Relaxed structures: Si0.21875Ge0.78125/Ge on Si(001)

Each layer is strained to the substrate's lattice, and an alloy is one quasirandom cell.

A superlattice of the two layers (Ge84Si12), relaxed in r2SCAN:
96
Lattice="7.682 0 0 0 7.682 0 0 0 34.5887" pbc="T T T"
Ge 0.003 3.845 0.701
Ge 3.838 3.838 0.711
Ge 0.005 7.676 0.748
Si 3.836 0.002 0.755
Si 5.74 0.005 2.116
Si 1.942 7.66 2.14
Ge 5.765 3.837 2.15
Ge 1.917 3.864 2.162
Si 1.926 5.792 3.542
Ge 5.755 5.801 3.549
Ge 1.897 1.888 3.561
Ge 5.787 1.881 3.57
Si 0.005 1.903 4.988
Ge 3.837 1.909 4.993
Ge 0.03 5.78 4.965
Ge 3.809 5.776 4.982
Ge 0.031 0.024 6.426
Ge 0.004 3.819 6.388
Ge 3.838 3.84 6.422
Ge 3.81 0.004 6.459
Si 1.911 0.01 7.864
Ge 5.77 0.005 7.86
Ge 1.915 3.833 7.869
Ge 5.767 3.835 7.865
Ge 1.896 1.885 9.306
Ge 5.785 1.912 9.333
Ge 1.92 5.798 9.277
Ge 5.761 5.768 9.304
Si 0.011 1.904 10.737
Ge 0.006 5.774 10.734
Ge 3.83 1.88 10.759
Ge 3.834 5.802 10.756
Ge 0.014 3.814 12.132
Ge 0.005 0.024 12.187
Si 3.836 0.002 12.213
Ge 3.828 3.839 12.161
Si 5.744 0.01 13.566
Ge 5.771 3.831 13.578
Ge 1.912 3.857 13.617
Si 1.937 7.666 13.59
Ge 1.898 1.885 15.022
Ge 5.785 1.889 15.016
Si 1.918 5.794 14.986
Ge 5.764 5.793 14.98
Si -0.001 1.905 16.44
Ge 0.026 5.778 16.412
Ge 3.814 5.771 16.41
Ge 3.843 1.913 16.45
Ge 0.004 3.82 17.838
Ge 0.003 0.022 17.871
Ge 3.837 3.851 17.873
Ge 3.838 7.673 17.893
Ge 1.916 0.003 19.337
Ge 1.912 3.839 19.32
Ge 5.77 3.845 19.311
Ge 5.767 7.678 19.33
Ge 1.92 1.925 20.785
Ge 5.762 1.925 20.773
Ge 1.913 5.758 20.779
Ge 5.77 5.757 20.78
Ge 3.844 1.923 22.233
Ge 7.679 1.922 22.234
Ge 0 5.759 22.241
Ge 3.841 5.759 22.227
Ge -0.001 0.001 23.69
Ge -0.001 3.839 23.692
Ge 3.842 3.842 23.689
Ge 3.842 7.681 23.686
Ge 1.921 0 25.144
Ge 5.761 0 25.145
Ge 1.921 3.841 25.143
Ge 5.761 3.841 25.144
Ge 1.92 1.922 26.599
Ge 5.762 1.922 26.599
Ge 1.92 5.76 26.6
Ge 5.762 5.76 26.6
Ge 0 1.925 28.057
Ge 3.841 1.923 28.052
Ge -0.001 5.757 28.057
Ge 3.842 5.759 28.052
Ge -0.001 0 29.504
Ge 3.842 0 29.5
Ge -0.001 3.841 29.525
Ge 3.842 3.84 29.511
Ge 5.759 0.002 30.955
Ge 1.928 3.842 30.975
Ge 5.754 3.839 30.979
Ge 1.923 7.681 30.951
Ge 1.927 1.909 32.415
Ge 5.755 1.908 32.427
Ge 1.93 5.773 32.419
Ge 5.752 5.773 32.418
Ge 0.006 1.908 33.864
Ge 3.835 1.881 33.89
Ge 3.842 5.8 33.893
Ge 7.681 5.773 33.855
